Relaxed structures: Cmc21 Rb2S3(010) on Fm-3m PrN(100)

1 cell of Rb2S3(010) on 4 of PrN(100), with [001] along [011]; the film is strained by −1.4% and −3.7% in the plane and +2.3% along its normal. The learned potential PET-MAD placed the film on the substrate, for up to three pairs of terminations. DFT then relaxed up to 6 Å on each side of the interface, with the rest of the substrate held and the rest of the film rigid, and the same atoms of each slab alone.

The interface (36 N, 36 Pr, 16 Rb and 24 S atoms), relaxed in r2SCAN+rVV10:
112
Lattice="7.3572 0 0 0 7.3572 0 0 0 57.6" pbc="T T F"
Pr 0.002 0.002 7.054
Pr 3.68 0.002 7.054
Pr 0.002 3.68 7.054
Pr 3.68 3.68 7.054
N 1.835 1.831 7.163
N 5.514 1.831 7.163
N 1.835 5.51 7.163
N 5.514 5.51 7.163
N 3.676 0.002 9.529
N 7.355 0.002 9.529
N 3.676 3.681 9.529
N 7.355 3.681 9.529
Pr 1.841 1.839 9.62
Pr 5.519 1.839 9.62
Pr 1.841 5.518 9.62
Pr 5.519 5.518 9.62
Pr 0 0 12.253
Pr 3.679 0 12.253
N 1.839 1.839 12.253
N 5.518 1.839 12.253
Pr 0 3.679 12.253
Pr 3.679 3.679 12.253
N 1.839 5.518 12.253
N 5.518 5.518 12.253
N 0 0 14.854
N 3.679 0 14.854
Pr 1.839 1.839 14.854
Pr 5.518 1.839 14.854
N 0 3.679 14.854
N 3.679 3.679 14.854
Pr 1.839 5.518 14.854
Pr 5.518 5.518 14.854
Pr 0 0 17.455
Pr 3.679 0 17.455
N 1.839 1.839 17.455
N 5.518 1.839 17.455
Pr 0 3.679 17.455
Pr 3.679 3.679 17.455
N 1.839 5.518 17.455
N 5.518 5.518 17.455
N 0 0 20.056
N 3.679 0 20.056
Pr 1.839 1.839 20.056
Pr 5.518 1.839 20.056
N 0 3.679 20.056
N 3.679 3.679 20.056
Pr 1.839 5.518 20.056
Pr 5.518 5.518 20.056
Pr 0 0 22.657
Pr 3.679 0 22.657
N 1.839 1.839 22.657
N 5.518 1.839 22.657
Pr 0 3.679 22.657
Pr 3.679 3.679 22.657
N 1.839 5.518 22.657
N 5.518 5.518 22.657
Pr 1.848 5.517 25.248
N 7.34 0.015 25.315
Pr 1.845 1.838 25.255
Pr 5.512 1.838 25.297
N 3.691 3.683 25.332
N 7.339 3.662 25.317
Pr 5.516 5.517 25.297
N 3.691 7.35 25.332
N 1.832 1.842 27.633
N 1.754 5.516 27.616
Pr 0.049 3.681 27.795
Pr 3.636 3.687 27.841
N 5.554 5.514 27.774
Pr 3.634 7.345 27.84
Pr 0.047 7.352 27.795
N 5.457 1.83 27.854
S 3.151 5.534 30.548
S 2.031 3.783 30.715
S 2 7.263 30.715
Rb 6.511 5.513 31.151
Rb 4.674 1.824 31.298
Rb 0.948 1.841 33.306
Rb 2.779 5.518 33.614
S 5.655 3.809 34.018
S 5.658 7.204 34.029
S 6.797 5.504 34.472
S 3.187 1.805 35.631
S 1.971 0.155 36.047
S 2.04 3.502 36.048
Rb 6.507 1.846 36.659
Rb 4.556 5.508 36.962
Rb 0.878 5.508 38.547
Rb 2.831 1.844 38.852
S 5.649 0.153 39.464
S 5.721 3.501 39.465
S 6.853 1.801 39.896
S 3.172 5.483 40.916
S 1.971 3.834 41.348
S 2.04 7.181 41.349
Rb 6.507 5.524 41.961
Rb 4.556 1.829 42.263
Rb 0.878 1.829 43.848
Rb 2.831 5.522 44.153
S 5.649 3.832 44.765
S 5.721 7.179 44.766
S 6.853 5.48 45.197
S 3.119 1.826 46.325
S 1.972 0.142 46.771
S 1.972 3.514 46.763
Rb 6.468 1.831 47.248
Rb 4.557 5.506 47.448
Rb 0.714 5.503 49.155
Rb 2.839 1.831 49.626
S 5.605 0.116 49.943
S 5.606 3.544 49.953
S 6.64 1.828 50.495

The strained slab of Cmc21 Rb2S3(010) alone (16 Rb and 24 S atoms), relaxed in r2SCAN+rVV10:
40
Lattice="7.3572 0 0 0 7.3572 0 0 0 33.6" pbc="T T F"
S 2.892 5.605 6.701
S 1.97 3.824 7.296
S 1.809 7.27 7.344
Rb 6.488 5.455 7.554
Rb 4.384 1.76 7.991
Rb 0.866 1.875 9.747
Rb 2.792 5.534 9.945
S 5.616 3.812 10.453
S 5.654 7.186 10.463
S 6.793 5.486 10.885
S 3.171 1.807 12.015
S 1.96 0.157 12.439
S 2.028 3.504 12.44
Rb 6.496 1.848 13.052
Rb 4.545 5.51 13.354
Rb 0.866 5.51 14.939
Rb 2.82 1.846 15.244
S 5.638 0.155 15.856
S 5.71 3.503 15.857
S 6.842 1.803 16.288
S 3.161 5.485 17.308
S 1.96 3.836 17.741
S 2.028 7.183 17.742
Rb 6.496 5.526 18.353
Rb 4.545 1.831 18.655
Rb 0.866 1.831 20.241
Rb 2.82 5.524 20.546
S 5.638 3.834 21.158
S 5.71 7.181 21.159
S 6.842 5.482 21.59
S 3.108 1.828 22.717
S 1.961 0.144 23.164
S 1.961 3.516 23.155
Rb 6.457 1.833 23.641
Rb 4.546 5.508 23.84
Rb 0.702 5.505 25.548
Rb 2.828 1.833 26.018
S 5.593 0.118 26.335
S 5.595 3.546 26.346
S 6.629 1.83 26.888

The interface (36 N, 36 Pr, 16 Rb and 24 S atoms), relaxed in r2SCAN+rVV10:
112
Lattice="7.3572 0 0 0 7.3572 0 0 0 56" pbc="T T F"
Pr 0.002 0.002 6.54
Pr 3.68 0.002 6.54
Pr 0.002 3.68 6.54
Pr 3.68 3.68 6.54
N 1.835 1.831 6.649
N 5.514 1.831 6.649
N 1.835 5.51 6.649
N 5.514 5.51 6.649
N 3.676 0.002 9.015
N 7.355 0.002 9.015
N 3.676 3.681 9.015
N 7.355 3.681 9.015
Pr 1.841 1.839 9.106
Pr 5.519 1.839 9.106
Pr 1.841 5.518 9.106
Pr 5.519 5.518 9.106
Pr 0 0 11.738
Pr 3.679 0 11.738
N 1.839 1.839 11.738
N 5.518 1.839 11.738
Pr 0 3.679 11.738
Pr 3.679 3.679 11.738
N 1.839 5.518 11.738
N 5.518 5.518 11.738
N 0 0 14.339
N 3.679 0 14.339
Pr 1.839 1.839 14.339
Pr 5.518 1.839 14.339
N 0 3.679 14.339
N 3.679 3.679 14.339
Pr 1.839 5.518 14.339
Pr 5.518 5.518 14.339
Pr 0 0 16.941
Pr 3.679 0 16.941
N 1.839 1.839 16.941
N 5.518 1.839 16.941
Pr 0 3.679 16.941
Pr 3.679 3.679 16.941
N 1.839 5.518 16.941
N 5.518 5.518 16.941
N 0 0 19.542
N 3.679 0 19.542
Pr 1.839 1.839 19.542
Pr 5.518 1.839 19.542
N 0 3.679 19.542
N 3.679 3.679 19.542
Pr 1.839 5.518 19.542
Pr 5.518 5.518 19.542
Pr 0 0 22.143
Pr 3.679 0 22.143
N 1.839 1.839 22.143
N 5.518 1.839 22.143
Pr 0 3.679 22.143
Pr 3.679 3.679 22.143
N 1.839 5.518 22.143
N 5.518 5.518 22.143
Pr 1.842 1.838 24.729
Pr 1.85 5.517 24.74
N 3.684 0.006 24.816
Pr 5.511 1.839 24.789
N 3.684 3.67 24.817
N 7.346 3.688 24.814
Pr 5.502 5.517 24.794
N 7.346 7.346 24.815
N 1.845 1.842 27.115
N 1.862 5.519 27.128
Pr 3.611 0.028 27.331
N 5.576 1.842 27.269
Pr 3.611 3.646 27.329
Pr 0.043 3.688 27.275
N 5.52 5.521 27.301
Pr 0.044 7.345 27.274
Rb 6.482 1.828 30.331
Rb 4.749 5.503 30.256
S 2.026 0.092 30.363
S 2.012 3.577 30.372
S 3.143 1.839 30.639
S 7.078 5.507 32.352
S 5.948 3.82 32.868
S 5.939 7.191 32.861
Rb 2.979 5.496 33.308
Rb 1.302 1.819 33.388
Rb 4.844 1.825 35.253
Rb 6.797 5.518 35.558
S 2.258 3.828 36.17
S 2.33 7.175 36.171
S 3.462 5.476 36.602
S 7.139 1.8 37.622
S 5.937 0.151 38.055
S 6.006 3.498 38.056
Rb 3.117 1.841 38.667
Rb 1.166 5.503 38.969
Rb 4.844 5.503 40.555
Rb 6.797 1.839 40.86
S 2.258 0.149 41.471
S 2.33 3.496 41.472
S 3.462 1.797 41.903
S 7.139 5.479 42.923
S 5.937 3.83 43.356
S 6.006 7.177 43.357
Rb 3.117 5.52 43.968
Rb 1.166 1.825 44.271
Rb 4.895 1.815 45.88
Rb 6.754 5.497 46.142
S 2.296 3.823 46.782
S 2.29 7.189 46.79
S 3.459 5.506 47.222
S 7.138 1.831 48.291
S 5.979 0.15 48.703
S 5.971 3.507 48.707
Rb 3.231 1.825 49.232
Rb 1.036 5.496 49.409

The strained slab of Cmc21 Rb2S3(010) alone (16 Rb and 24 S atoms), relaxed in r2SCAN+rVV10:
40
Lattice="7.3572 0 0 0 7.3572 0 0 0 33.6" pbc="T T F"
Rb 4.727 5.489 7.18
Rb 6.905 1.819 7.328
S 2.291 0.139 7.848
S 2.285 3.497 7.856
S 3.47 1.819 8.253
S 7.156 5.497 9.361
S 5.982 3.814 9.793
S 5.975 7.178 9.783
Rb 3.079 5.493 10.409
Rb 1.242 1.805 10.649
Rb 4.848 1.819 12.29
Rb 6.802 5.512 12.595
S 2.263 3.822 13.207
S 2.335 7.169 13.208
S 3.467 5.47 13.639
S 7.143 1.794 14.659
S 5.942 0.145 15.091
S 6.011 3.492 15.092
Rb 3.121 1.835 15.704
Rb 1.17 5.497 16.006
Rb 4.848 5.498 17.591
Rb 6.802 1.833 17.896
S 2.263 0.143 18.508
S 2.335 3.49 18.509
S 3.467 1.791 18.94
S 7.143 5.473 19.96
S 5.942 3.824 20.393
S 6.011 7.171 20.394
Rb 3.121 5.514 21.005
Rb 1.17 1.819 21.308
Rb 4.899 1.81 22.917
Rb 6.759 5.491 23.179
S 2.301 3.817 23.819
S 2.294 7.183 23.827
S 3.464 5.5 24.259
S 7.142 1.825 25.328
S 5.984 0.144 25.74
S 5.975 3.502 25.744
Rb 3.235 1.819 26.268
Rb 1.041 5.49 26.445
